Relaxed structures from a DFT study of these cases:
- tricarbonyl(2,3-dimethylbutadiene)ruthenium adsorbed on a full inhibitor layer of acetic acid (bound by AcOH → C2H3O2* + ½ H2; 5.6 per nm²) on bare TiN(100)
- the reaction Ru(dmbd)(CO)3 → Ru(dmbd)(CO)2* + CO* (Ru(dmbd)(CO)3 = tricarbonyl(2,3-dimethylbutadiene)ruthenium) at a full inhibitor layer of acetic acid (bound by AcOH → C2H3O2* + ½ H2; 5.6 per nm²) on bare TiN(100)
- the reaction [C2H3O2]* + Ru(dmbd)(CO)3 → [C2H3O2]Ru(dmbd)(CO)2* + CO (Ru(dmbd)(CO)3 = tricarbonyl(2,3-dimethylbutadiene)ruthenium) at a full inhibitor layer of acetic acid (bound by AcOH → C2H3O2* + ½ H2; 5.6 per nm²) on bare TiN(100)
- the reaction Ru(dmbd)(CO)3 → Ru(CO)3* + dmbd* (Ru(dmbd)(CO)3 = tricarbonyl(2,3-dimethylbutadiene)ruthenium) at a full inhibitor layer of acetic acid (bound by AcOH → C2H3O2* + ½ H2; 5.6 per nm²) on bare TiN(100)
- tricarbonyl(2,3-dimethylbutadiene)ruthenium adsorbed on a full inhibitor layer of acetic acid (bound by AcOH → C2H3O2* + ½ H2; 5.6 per nm²), less one molecule per cell, on bare TiN(100)
- the reaction Ru(dmbd)(CO)3 → Ru(dmbd)(CO)2* + CO* (Ru(dmbd)(CO)3 = tricarbonyl(2,3-dimethylbutadiene)ruthenium) at a full inhibitor layer of acetic acid (bound by AcOH → C2H3O2* + ½ H2; 5.6 per nm²), less one molecule per cell, on bare TiN(100)
- the reaction [C2H3O2]* + Ru(dmbd)(CO)3 → [C2H3O2]Ru(dmbd)(CO)2* + CO (Ru(dmbd)(CO)3 = tricarbonyl(2,3-dimethylbutadiene)ruthenium) at a full inhibitor layer of acetic acid (bound by AcOH → C2H3O2* + ½ H2; 5.6 per nm²), less one molecule per cell, on bare TiN(100)

They can include metastable forms and reference structures, such as a clean host or a free molecule. Learned potentials proposed many of the starting structures, and made any amorphous part.

A slab (C29H40N80O23RuTi80), relaxed in r2SCAN+rVV10 with the first 80 atoms held:
253
Lattice="13.3585 0 0 0 13.3585 0 0 0 30" pbc="T T F"
N 0 0 6
N 6.679 0 6
Ti 4.676 0.668 6
Ti 11.355 0.668 6
N 2.672 1.336 6
N 9.351 1.336 6
Ti 0.668 2.004 6
Ti 7.347 2.004 6
N 5.343 2.672 6
N 12.023 2.672 6
Ti 3.34 3.34 6
Ti 10.019 3.34 6
N 1.336 4.008 6
N 8.015 4.008 6
Ti 6.011 4.676 6
Ti 12.691 4.676 6
N 4.008 5.343 6
N 10.687 5.343 6
Ti 2.004 6.011 6
Ti 8.683 6.011 6
N 0 6.679 6
N 6.679 6.679 6
Ti 4.676 7.347 6
Ti 11.355 7.347 6
N 2.672 8.015 6
N 9.351 8.015 6
Ti 0.668 8.683 6
Ti 7.347 8.683 6
N 5.343 9.351 6
N 12.023 9.351 6
Ti 3.34 10.019 6
Ti 10.019 10.019 6
N 1.336 10.687 6
N 8.015 10.687 6
Ti 6.011 11.355 6
Ti 12.691 11.355 6
N 4.008 12.023 6
N 10.687 12.023 6
Ti 2.004 12.691 6
Ti 8.683 12.691 6
Ti 0 0 8.112
Ti 6.679 0 8.112
N 4.676 0.668 8.112
N 11.355 0.668 8.112
Ti 2.672 1.336 8.112
Ti 9.351 1.336 8.112
N 0.668 2.004 8.112
N 7.347 2.004 8.112
Ti 5.343 2.672 8.112
Ti 12.023 2.672 8.112
N 3.34 3.34 8.112
N 10.019 3.34 8.112
Ti 1.336 4.008 8.112
Ti 8.015 4.008 8.112
N 6.011 4.676 8.112
N 12.691 4.676 8.112
Ti 4.008 5.343 8.112
Ti 10.687 5.343 8.112
N 2.004 6.011 8.112
N 8.683 6.011 8.112
Ti 0 6.679 8.112
Ti 6.679 6.679 8.112
N 4.676 7.347 8.112
N 11.355 7.347 8.112
Ti 2.672 8.015 8.112
Ti 9.351 8.015 8.112
N 0.668 8.683 8.112
N 7.347 8.683 8.112
Ti 5.343 9.351 8.112
Ti 12.023 9.351 8.112
N 3.34 10.019 8.112
N 10.019 10.019 8.112
Ti 1.336 10.687 8.112
Ti 8.015 10.687 8.112
N 6.011 11.355 8.112
N 12.691 11.355 8.112
Ti 4.008 12.023 8.112
Ti 10.687 12.023 8.112
N 2.004 12.691 8.112
N 8.683 12.691 8.112
Ti 4.677 0.674 10.225
Ti 11.352 0.661 10.231
Ti 0.661 2.007 10.225
Ti 7.358 1.992 10.226
Ti 3.34 3.346 10.222
Ti 10.022 3.339 10.229
Ti 6.012 4.675 10.208
Ti 12.691 4.677 10.24
Ti 2 6.011 10.227
Ti 8.683 6.005 10.223
N 6.675 6.679 10.25
Ti 11.361 7.343 10.224
Ti 4.665 7.356 10.221
Ti 0.669 8.688 10.227
Ti 7.345 8.678 10.224
Ti 3.34 10.024 10.233
Ti 10.011 10.012 10.222
Ti 6.013 11.356 10.219
Ti 12.69 11.355 10.218
Ti 2.01 12.699 10.22
Ti 8.683 12.686 10.24
N 0.001 0.001 10.254
N 2.672 1.344 10.254
N 9.356 1.331 10.264
N 5.348 2.671 10.251
N 12.021 2.671 10.258
N 1.334 4.008 10.259
N 8.016 4.002 10.252
N 4.007 5.348 10.25
N 10.688 5.343 10.26
N 0.002 6.68 10.261
N 2.667 8.02 10.259
N 9.351 8.007 10.254
N 5.342 9.353 10.255
N 12.02 9.35 10.251
N 1.339 10.692 10.255
N 8.013 10.684 10.257
N 4.009 12.026 10.253
N 10.683 12.017 10.26
N 6.681 13.357 10.26
N 6.011 4.676 12.238
N 6.01 11.355 12.249
N 12.692 11.354 12.248
N 11.368 0.633 12.301
N 4.666 0.705 12.288
N 0.647 1.993 12.29
N 7.365 1.974 12.291
N 3.37 3.359 12.296
N 10.007 3.362 12.292
N 2.017 5.991 12.294
N 8.652 5.993 12.294
N 4.658 7.377 12.286
N 11.377 7.357 12.293
N 7.353 8.645 12.286
N 0.656 8.717 12.295
N 9.99 9.993 12.287
N 2.031 12.715 12.282
Ti 9.364 1.319 12.385
Ti 2.681 1.361 12.365
Ti 5.354 2.682 12.356
Ti 12.019 2.675 12.37
Ti 1.339 4.004 12.374
Ti 8.012 4.003 12.356
N 12.691 4.678 12.368
Ti 4.01 5.349 12.354
Ti 10.687 5.35 12.376
Ti 0.009 6.679 12.378
Ti 6.667 6.671 12.354
Ti 2.662 8.034 12.375
Ti 9.343 7.992 12.363
Ti 5.336 9.356 12.364
Ti 12.024 9.353 12.353
N 3.34 10.03 12.364
Ti 1.34 10.705 12.368
Ti 8.009 10.671 12.368
Ti 4.008 12.035 12.359
Ti 10.682 12.001 12.375
N 8.682 12.679 12.378
Ti 0.001 13.352 12.36
Ti 6.681 13.352 12.375
O 9.706 1.528 14.403
O 2.525 1.673 14.397
O 11.729 2.51 14.375
O 5.694 2.808 14.382
O 1.506 3.679 14.386
O 7.706 3.81 14.378
O 4.316 5.536 14.371
O 10.484 5.662 14.389
O 6.331 6.534 14.385
O 0.325 6.865 14.388
O 9.465 7.667 14.394
O 2.337 7.869 14.391
O 5.682 9.472 14.384
O 11.842 9.625 14.367
O 7.718 10.427 14.382
O 1.211 11.057 14.385
O 10.845 11.639 14.393
O 4.276 12.245 14.372
O 0.201 13.065 14.382
O 6.294 13.233 14.396
C 6.747 3.218 14.95
C 10.722 2.024 14.967
C 1.978 2.663 14.968
C 5.289 6.095 14.952
C 9.935 6.642 14.967
C 1.33 7.367 14.967
C 6.741 9.862 14.952
C 11.288 10.598 14.955
C 0.783 12.099 14.957
C 5.242 12.816 14.955
O 8.637 12.716 16.163
C 6.888 2.939 16.418
C 5.174 6.28 16.438
C 6.87 9.603 16.426
C 11.117 10.488 16.443
C 1.017 12.219 16.435
C 5.092 13.043 16.433
H 7.311 1.932 16.501
C 10.772 2.006 16.467
C 1.837 2.606 16.461
C 9.791 6.558 16.46
C 1.347 7.337 16.469
H 7.399 8.652 16.535
H 4.543 0.623 16.551
H 4.643 7.222 16.6
H 10.087 10.167 16.627
H 1.958 12.761 16.562
H 0.939 2.02 16.68
H 8.839 6.059 16.665
H 11.207 1.049 16.769
H 11.412 2.807 16.832
H 1.91 6.451 16.775
H 2.689 2.1 16.913
H 9.773 2.077 16.89
H 5.919 2.941 16.913
H 1.708 3.604 16.873
H 7.573 3.641 16.889
H 4.586 5.476 16.878
H 10.591 5.955 16.886
H 6.156 6.349 16.903
H 0.336 7.259 16.862
H 9.767 7.551 16.904
H 1.858 8.216 16.857
H 5.891 9.516 16.893
H 11.8 9.748 16.856
H 7.465 10.385 16.895
H 1.119 11.236 16.892
H 11.251 11.457 16.921
H 4.504 12.243 16.881
H 0.225 12.796 16.911
H 6.057 13.141 16.923
C 8.706 12.768 17.299
H 8.33 10.098 19.006
H 6.631 11.13 19.037
Ru 8.801 12.809 19.224
O 11.795 0.007 19.435
C 10.663 13.186 19.359
C 8.302 1.274 19.484
H 10.08 10.225 19.478
C 9.085 10.649 19.554
C 6.773 12.033 19.617
H 5.924 12.707 19.596
O 7.971 2.359 19.658
C 8.752 11.27 20.809
C 7.526 11.997 20.842
H 10.701 11.003 21.647
H 6.384 0.19 21.771
C 9.68 11.183 21.983
C 7.054 12.738 22.057
H 9.393 10.339 22.618
H 9.675 12.081 22.598
H 7.868 13.155 22.647
H 6.487 12.058 22.701

A slab (C29H40N80O23RuTi80), relaxed in r2SCAN+rVV10 with the first 80 atoms held:
253
Lattice="13.3585 0 0 0 13.3585 0 0 0 30" pbc="T T F"
N 0 0 6
N 6.679 0 6
Ti 4.676 0.668 6
Ti 11.355 0.668 6
N 2.672 1.336 6
N 9.351 1.336 6
Ti 0.668 2.004 6
Ti 7.347 2.004 6
N 5.343 2.672 6
N 12.023 2.672 6
Ti 3.34 3.34 6
Ti 10.019 3.34 6
N 1.336 4.008 6
N 8.015 4.008 6
Ti 6.011 4.676 6
Ti 12.691 4.676 6
N 4.008 5.343 6
N 10.687 5.343 6
Ti 2.004 6.011 6
Ti 8.683 6.011 6
N 0 6.679 6
N 6.679 6.679 6
Ti 4.676 7.347 6
Ti 11.355 7.347 6
N 2.672 8.015 6
N 9.351 8.015 6
Ti 0.668 8.683 6
Ti 7.347 8.683 6
N 5.343 9.351 6
N 12.023 9.351 6
Ti 3.34 10.019 6
Ti 10.019 10.019 6
N 1.336 10.687 6
N 8.015 10.687 6
Ti 6.011 11.355 6
Ti 12.691 11.355 6
N 4.008 12.023 6
N 10.687 12.023 6
Ti 2.004 12.691 6
Ti 8.683 12.691 6
Ti 0 0 8.112
Ti 6.679 0 8.112
N 4.676 0.668 8.112
N 11.355 0.668 8.112
Ti 2.672 1.336 8.112
Ti 9.351 1.336 8.112
N 0.668 2.004 8.112
N 7.347 2.004 8.112
Ti 5.343 2.672 8.112
Ti 12.023 2.672 8.112
N 3.34 3.34 8.112
N 10.019 3.34 8.112
Ti 1.336 4.008 8.112
Ti 8.015 4.008 8.112
N 6.011 4.676 8.112
N 12.691 4.676 8.112
Ti 4.008 5.343 8.112
Ti 10.687 5.343 8.112
N 2.004 6.011 8.112
N 8.683 6.011 8.112
Ti 0 6.679 8.112
Ti 6.679 6.679 8.112
N 4.676 7.347 8.112
N 11.355 7.347 8.112
Ti 2.672 8.015 8.112
Ti 9.351 8.015 8.112
N 0.668 8.683 8.112
N 7.347 8.683 8.112
Ti 5.343 9.351 8.112
Ti 12.023 9.351 8.112
N 3.34 10.019 8.112
N 10.019 10.019 8.112
Ti 1.336 10.687 8.112
Ti 8.015 10.687 8.112
N 6.011 11.355 8.112
N 12.691 11.355 8.112
Ti 4.008 12.023 8.112
Ti 10.687 12.023 8.112
N 2.004 12.691 8.112
N 8.683 12.691 8.112
Ti 4.678 0.673 10.224
Ti 11.353 0.662 10.229
Ti 0.661 2.007 10.225
Ti 7.359 1.993 10.223
N 5.348 2.671 10.249
Ti 3.339 3.346 10.222
Ti 10.023 3.339 10.229
Ti 6.012 4.675 10.208
Ti 12.69 4.676 10.243
Ti 1.999 6.012 10.228
Ti 8.683 6.005 10.223
N 6.675 6.679 10.25
Ti 11.362 7.343 10.226
Ti 4.664 7.357 10.222
Ti 0.669 8.688 10.228
Ti 7.345 8.678 10.224
Ti 3.339 10.025 10.235
Ti 10.011 10.01 10.222
Ti 6.012 11.355 10.218
Ti 12.691 11.355 10.218
Ti 2.011 12.699 10.221
Ti 8.683 12.685 10.237
N 0.002 0 10.253
N 2.672 1.344 10.254
N 9.356 1.331 10.262
N 12.02 2.671 10.26
N 1.334 4.008 10.26
N 8.016 4.002 10.251
N 4.006 5.348 10.25
N 10.688 5.343 10.261
N 0.002 6.68 10.262
N 2.667 8.02 10.26
N 9.351 8.007 10.254
N 5.341 9.353 10.254
N 12.021 9.35 10.252
N 1.339 10.693 10.257
N 8.013 10.683 10.256
N 4.009 12.026 10.255
N 10.683 12.017 10.257
N 6.681 13.357 10.257
N 6.011 4.676 12.237
N 6.011 11.355 12.249
N 12.691 11.355 12.248
N 11.367 0.632 12.295
N 4.669 0.704 12.288
N 0.647 1.993 12.292
N 7.365 1.974 12.291
N 3.37 3.358 12.293
N 10.006 3.359 12.297
N 2.017 5.991 12.293
N 8.651 5.993 12.293
N 4.658 7.376 12.287
N 11.377 7.358 12.295
N 7.353 8.646 12.286
N 0.656 8.718 12.297
N 9.989 9.994 12.286
N 2.033 12.716 12.285
Ti 9.362 1.319 12.383
Ti 2.679 1.358 12.364
Ti 5.354 2.68 12.351
Ti 12.015 2.674 12.375
Ti 1.336 4.001 12.376
Ti 8.012 4.001 12.354
N 12.69 4.675 12.374
Ti 4.01 5.349 12.352
Ti 10.687 5.349 12.377
Ti 0.008 6.679 12.379
Ti 6.667 6.67 12.353
Ti 2.661 8.034 12.377
Ti 9.343 7.993 12.364
Ti 5.336 9.356 12.362
Ti 12.023 9.356 12.357
N 3.34 10.031 12.366
Ti 1.342 10.705 12.37
Ti 8.008 10.67 12.367
Ti 4.014 12.039 12.365
Ti 10.68 12.003 12.37
N 8.682 12.678 12.369
Ti 0 13.352 12.36
Ti 6.685 13.353 12.368
O 9.711 1.464 14.4
O 2.555 1.681 14.392
O 11.725 2.464 14.381
O 5.68 2.823 14.377
O 1.54 3.688 14.389
O 7.696 3.821 14.373
O 4.311 5.539 14.373
O 10.478 5.662 14.389
O 6.324 6.542 14.386
O 0.326 6.862 14.387
O 9.462 7.668 14.393
O 2.338 7.864 14.393
O 5.682 9.472 14.38
O 11.833 9.644 14.371
O 7.711 10.441 14.386
O 1.21 11.058 14.385
O 10.821 11.652 14.392
O 4.305 12.257 14.386
O 0.197 13.063 14.377
O 6.333 13.229 14.391
C 6.719 3.262 14.948
C 10.751 1.911 14.966
C 2.083 2.705 14.967
C 5.273 6.124 14.95
C 9.924 6.638 14.966
C 1.332 7.358 14.969
C 6.732 9.876 14.954
C 11.263 10.61 14.955
C 0.778 12.099 14.956
C 5.286 12.809 14.961
C 6.819 3.064 16.431
C 5.127 6.373 16.424
C 6.845 9.649 16.433
C 11.06 10.494 16.438
C 1.005 12.215 16.435
C 5.183 13.005 16.448
C 10.831 1.768 16.458
C 2.219 2.779 16.461
C 9.759 6.553 16.457
C 1.349 7.309 16.469
H 4.573 7.311 16.528
H 4.665 0.597 16.61
H 7.218 2.058 16.585
H 8.74 6.205 16.648
H 7.482 8.772 16.577
H 10.025 10.173 16.587
H 2.022 12.596 16.565
H 10.617 0.732 16.724
H 3.203 3.207 16.675
H 11.813 2.058 16.825
H 1.846 6.38 16.762
H 2.172 1.785 16.903
H 10.066 2.397 16.917
H 5.838 3.112 16.901
H 1.457 3.431 16.883
H 7.506 3.781 16.877
H 4.543 5.583 16.893
H 10.461 5.84 16.882
H 6.096 6.486 16.905
H 0.334 7.292 16.861
H 9.874 7.536 16.911
H 1.916 8.147 16.871
H 5.869 9.456 16.873
H 11.729 9.751 16.866
H 7.329 10.501 16.908
H 0.951 11.237 16.91
H 11.185 11.461 16.924
H 4.591 12.209 16.898
H 0.305 12.915 16.888
H 6.172 13.066 16.901
H 8.918 12.226 17.771
H 8.588 0.801 17.932
C 8.671 11.755 18.716
H 8.943 10.706 18.765
C 8.21 1.031 18.92
H 8.113 2.092 19.119
O 12.071 0.228 19.34
H 5.759 10.876 19.322
C 7.474 12.133 19.419
C 7.229 0.174 19.526
H 5.195 0.795 19.56
C 11.018 0.054 19.757
C 6.571 11.1 20.022
C 6.045 0.74 20.249
H 7.114 10.172 20.196
Ru 9.235 13.089 20.367
H 6.254 1.754 20.59
H 6.122 11.42 20.961
H 5.74 0.142 21.106
C 9.595 11.649 21.572
C 9.143 1.028 21.769
O 9.793 10.755 22.261
O 9.062 1.836 22.578

A slab (C27H37N80O21RuTi80), relaxed in r2SCAN+rVV10 with the first 80 atoms held:
246
Lattice="13.3585 0 0 0 13.3585 0 0 0 27.5" pbc="T T F"
N 0 0 6
N 6.679 0 6
Ti 4.676 0.668 6
Ti 11.355 0.668 6
N 2.672 1.336 6
N 9.351 1.336 6
Ti 0.668 2.004 6
Ti 7.347 2.004 6
N 5.343 2.672 6
N 12.023 2.672 6
Ti 3.34 3.34 6
Ti 10.019 3.34 6
N 1.336 4.008 6
N 8.015 4.008 6
Ti 6.011 4.676 6
Ti 12.691 4.676 6
N 4.008 5.343 6
N 10.687 5.343 6
Ti 2.004 6.011 6
Ti 8.683 6.011 6
N 0 6.679 6
N 6.679 6.679 6
Ti 4.676 7.347 6
Ti 11.355 7.347 6
N 2.672 8.015 6
N 9.351 8.015 6
Ti 0.668 8.683 6
Ti 7.347 8.683 6
N 5.343 9.351 6
N 12.023 9.351 6
Ti 3.34 10.019 6
Ti 10.019 10.019 6
N 1.336 10.687 6
N 8.015 10.687 6
Ti 6.011 11.355 6
Ti 12.691 11.355 6
N 4.008 12.023 6
N 10.687 12.023 6
Ti 2.004 12.691 6
Ti 8.683 12.691 6
Ti 0 0 8.112
Ti 6.679 0 8.112
N 4.676 0.668 8.112
N 11.355 0.668 8.112
Ti 2.672 1.336 8.112
Ti 9.351 1.336 8.112
N 0.668 2.004 8.112
N 7.347 2.004 8.112
Ti 5.343 2.672 8.112
Ti 12.023 2.672 8.112
N 3.34 3.34 8.112
N 10.019 3.34 8.112
Ti 1.336 4.008 8.112
Ti 8.015 4.008 8.112
N 6.011 4.676 8.112
N 12.691 4.676 8.112
Ti 4.008 5.343 8.112
Ti 10.687 5.343 8.112
N 2.004 6.011 8.112
N 8.683 6.011 8.112
Ti 0 6.679 8.112
Ti 6.679 6.679 8.112
N 4.676 7.347 8.112
N 11.355 7.347 8.112
Ti 2.672 8.015 8.112
Ti 9.351 8.015 8.112
N 0.668 8.683 8.112
N 7.347 8.683 8.112
Ti 5.343 9.351 8.112
Ti 12.023 9.351 8.112
N 3.34 10.019 8.112
N 10.019 10.019 8.112
Ti 1.336 10.687 8.112
Ti 8.015 10.687 8.112
N 6.011 11.355 8.112
N 12.691 11.355 8.112
Ti 4.008 12.023 8.112
Ti 10.687 12.023 8.112
N 2.004 12.691 8.112
N 8.683 12.691 8.112
Ti 4.675 0.669 10.22
Ti 11.367 0.657 10.246
N 9.355 1.332 10.242
Ti 0.666 2.006 10.229
Ti 7.343 2 10.218
N 5.344 2.672 10.243
N 12.022 2.671 10.245
Ti 3.342 3.348 10.219
Ti 6.016 4.677 10.211
Ti 1.999 6.013 10.226
Ti 8.681 6.001 10.228
Ti 11.359 7.336 10.228
Ti 4.666 7.357 10.223
Ti 0.669 8.689 10.224
Ti 7.346 8.679 10.225
Ti 3.343 10.024 10.234
Ti 10.015 10.014 10.221
Ti 6.011 11.354 10.216
Ti 12.689 11.359 10.219
Ti 2.005 12.7 10.222
Ti 8.68 12.672 10.237
N 0.003 0.001 10.257
N 2.673 1.343 10.252
Ti 10.024 3.353 10.252
N 1.335 4.009 10.26
N 8.017 4.001 10.256
Ti 12.692 4.678 10.252
N 4.007 5.349 10.251
N 10.688 5.343 10.266
N 0.002 6.681 10.261
N 6.676 6.68 10.253
N 2.668 8.021 10.259
N 9.351 8.007 10.255
N 12.02 9.349 10.25
N 5.343 9.353 10.257
N 1.339 10.692 10.252
N 8.013 10.68 10.253
N 4.008 12.025 10.254
N 10.684 12.018 10.259
N 6.681 13.356 10.251
Ti 9.356 1.316 12.239
N 6.008 4.676 12.239
N 6.011 11.357 12.247
N 12.69 11.357 12.249
N 4.67 0.702 12.284
N 0.659 1.991 12.29
N 7.361 1.973 12.293
Ti 5.353 2.671 12.34
Ti 12.026 2.671 12.294
N 3.368 3.36 12.287
N 2.017 5.993 12.292
N 8.652 5.991 12.302
N 4.658 7.38 12.286
N 11.378 7.359 12.292
N 7.355 8.648 12.289
N 0.657 8.717 12.289
Ti 12.02 9.354 12.349
N 9.991 9.996 12.286
N 2.035 12.715 12.283
N 11.353 0.654 12.375
Ti 2.674 1.36 12.361
N 10.011 3.331 12.387
Ti 1.348 4.006 12.372
Ti 8.008 3.989 12.364
N 12.696 4.68 12.373
Ti 4.014 5.347 12.354
Ti 10.679 5.347 12.384
Ti 0.006 6.675 12.381
Ti 6.671 6.669 12.359
Ti 2.661 8.033 12.375
Ti 9.341 7.999 12.361
Ti 5.343 9.36 12.367
N 3.343 10.03 12.363
Ti 1.343 10.701 12.357
Ti 8.016 10.677 12.364
Ti 4.012 12.042 12.362
Ti 10.684 12.009 12.377
N 8.682 12.684 12.377
Ti 6.679 13.35 12.356
Ti 13.357 13.35 12.369
O 2.581 1.693 14.399
O 5.609 2.846 14.373
O 1.562 3.699 14.396
O 7.615 3.861 14.397
O 4.294 5.575 14.379
O 10.518 5.71 14.413
O 6.299 6.588 14.392
O 0.311 6.878 14.387
O 9.493 7.712 14.381
O 2.32 7.887 14.394
O 5.698 9.509 14.396
O 11.863 9.642 14.367
O 7.725 10.482 14.378
O 1.238 11.036 14.365
O 10.84 11.644 14.413
O 4.296 12.277 14.39
O 0.241 13.05 14.394
O 6.324 13.245 14.387
O 12.176 2.582 14.553
H 9.43 1.973 14.662
C 5.212 6.242 14.939
C 0.861 12.092 14.945
C 2.132 2.728 14.971
C 6.57 3.421 14.957
C 10.03 6.732 14.975
C 1.299 7.411 14.97
C 6.74 9.945 14.961
C 11.345 10.625 14.967
C 5.264 12.855 14.958
H 9.797 0.372 15.371
H 8.155 1.019 15.422
C 9.215 1.288 15.49
C 12.114 2.517 15.701
H 9.684 3.952 15.83
C 4.963 6.699 16.346
H 4.459 7.666 16.259
C 6.45 3.579 16.449
C 1.205 12.236 16.395
H 2.1 12.863 16.443
C 5.132 13.136 16.428
H 4.586 0.722 16.521
C 2.318 2.821 16.459
C 10.061 6.796 16.475
C 1.264 7.454 16.47
C 6.846 9.802 16.454
C 11.32 10.571 16.468
H 3.369 3.061 16.639
H 5.409 3.748 16.717
H 7.468 8.923 16.65
C 9.503 2.021 16.77
C 9.689 3.444 16.786
H 7.077 4.393 16.803
H 1.719 6.534 16.845
H 9.051 6.602 16.846
H 0.236 7.485 16.825
H 10.344 7.799 16.79
H 1.839 8.301 16.84
H 11.987 9.795 16.837
H 10.296 10.352 16.784
H 1.43 11.27 16.841
H 2.11 1.862 16.932
H 6.777 2.655 16.932
H 1.695 3.605 16.883
H 4.298 6.013 16.868
H 10.742 6.056 16.884
H 5.895 6.839 16.889
H 5.87 9.654 16.908
H 7.35 10.67 16.878
H 11.595 11.541 16.882
H 4.554 12.357 16.921
H 0.409 12.742 16.93
H 6.109 13.251 16.893
H 9.65 12.706 17.214
Ru 11.539 2.518 17.521
H 9.288 4.025 17.607
C 9.71 1.354 18.012
C 12.337 4.147 18.115
C 9.548 13.232 18.16
C 12.806 1.365 18.367
O 12.789 5.136 18.481
H 8.546 13.025 18.553
H 10.263 12.824 18.875
O 0.167 0.712 18.98
C 10.09 2.189 19.127
H 9.55 3.11 19.321
H 10.391 1.664 20.027
